Relaxed crystal structures

MnBeGe (P63/mmc), relaxed in r2SCAN+rVV10:
{"group": "P6_3/mmc", "cell": {"a": 3.85, "c": 5.931}, "sites": [["Mn", "2a", 0, 0, 0], ["Be", "2d", "1/3", "2/3", 0.75], ["Ge", "2c", "1/3", "2/3", 0.25]]}

MnGa2 (Cmmm), relaxed in r2SCAN+rVV10:
{"group": "Cmmm", "cell": {"a": 2.722, "b": 11.717, "c": 2.811}, "sites": [["Mn", "2a", 0, 0, 0], ["Ga", "4j", 0, 0.3485, 0.5]]}

MnGa2 (Cmmm), relaxed in r2SCAN+rVV10:
{"group": "Cmmm", "cell": {"a": 11.755, "b": 3.906, "c": 3.869}, "sites": [["Mn", "4g", 0.3419, 0, 0], ["Ga", "4h", 0.1754, 0, 0.5], ["Ga", "2c", 0.5, 0, 0.5], ["Ga", "2a", 0, 0, 0]]}

Mn5Be4Ga3 (P4/mmm), relaxed in r2SCAN+rVV10:
{"group": "P4/mmm", "cell": {"a": 2.64, "c": 19.48}, "sites": [["Mn", "1a", 0, 0, 0], ["Ga", "2h", 0.5, 0.5, 0.0973], ["Mn", "2g", 0, 0, 0.1928], ["Be", "2h", 0.5, 0.5, 0.2691], ["Be", "2g", 0, 0, 0.3286], ["Mn", "2h", 0.5, 0.5, 0.4056], ["Ga", "1b", 0, 0, 0.5]]}

MgMn2Ga2Si (P4mm), relaxed in r2SCAN+rVV10:
{"group": "P4mm", "cell": {"a": 3.901, "c": 6.248}, "sites": [["Mn", "2c", 0.5, 0, 0], ["Mg", "1a", 0, 0, 0.3376], ["Si", "1a", 0, 0, 0.757], ["Ga", "1b", 0.5, 0.5, 0.2687], ["Ga", "1b", 0.5, 0.5, 0.6829]]}

MgMn2Ga2Ge (P4/nmm), relaxed in r2SCAN+rVV10:
{"group": "P4/nmm", "origin": 2, "cell": {"a": 3.932, "c": 12.736}, "sites": [["Mg", "2c", 0.25, 0.25, 0.0837], ["Mn", "4f", 0.75, 0.25, 0.2587], ["Ga", "2c", 0.25, 0.25, 0.399], ["Ga", "2c", 0.25, 0.25, 0.5976], ["Ge", "2c", 0.25, 0.25, 0.8696]]}

MnGa2 (P4/mmm), relaxed in r2SCAN+rVV10:
{"group": "P4/mmm", "cell": {"a": 2.704, "c": 6.068}, "sites": [["Mn", "1a", 0, 0, 0], ["Ga", "2h", 0.5, 0.5, 0.292]]}

MnGa2 (P4/mmm), relaxed in PBE:
{"group": "P4/mmm", "cell": {"a": 2.739, "c": 6.077}, "sites": [["Mn", "1a", 0, 0, 0], ["Ga", "2h", 0.5, 0.5, 0.2888]]}

MnGa2 (I4/mmm), relaxed in r2SCAN+rVV10:
{"group": "I4/mmm", "cell": {"a": 2.829, "c": 34.485}, "sites": [["Mn", "2a", 0, 0, 0], ["Mn", "4e", 0, 0, 0.1015], ["Ga", "4e", 0, 0, 0.4491], ["Ga", "4e", 0, 0, 0.3489], ["Ga", "4e", 0, 0, 0.2769]]}

ZrMnBe (Imma), relaxed in r2SCAN+rVV10:
{"group": "Imma", "cell": {"a": 5.092, "b": 5.086, "c": 6.964}, "sites": [["Zr", "4e", 0, 0.25, 0.3772], ["Mn", "4a", 0, 0, 0], ["Be", "4d", 0.25, 0.25, 0.75]]}

TiMnBe (Cmcm), relaxed in r2SCAN+rVV10:
{"group": "Cmcm", "cell": {"a": 4.749, "b": 8.169, "c": 7.683}, "sites": [["Ti", "8f", 0, 0.3371, 0.0609], ["Mn", "4a", 0, 0, 0], ["Mn", "4c", 0, 0.8332, 0.25], ["Be", "8g", 0.2556, 0.0876, 0.25]]}

TiMnBe (Cmcm), relaxed in PBE:
{"group": "Cmcm", "cell": {"a": 4.66, "b": 8.072, "c": 7.514}, "sites": [["Ti", "8f", 0, 0.3317, 0.0579], ["Mn", "4a", 0, 0, 0], ["Mn", "4c", 0, 0.8433, 0.25], ["Be", "8g", 0.2517, 0.0954, 0.25]]}
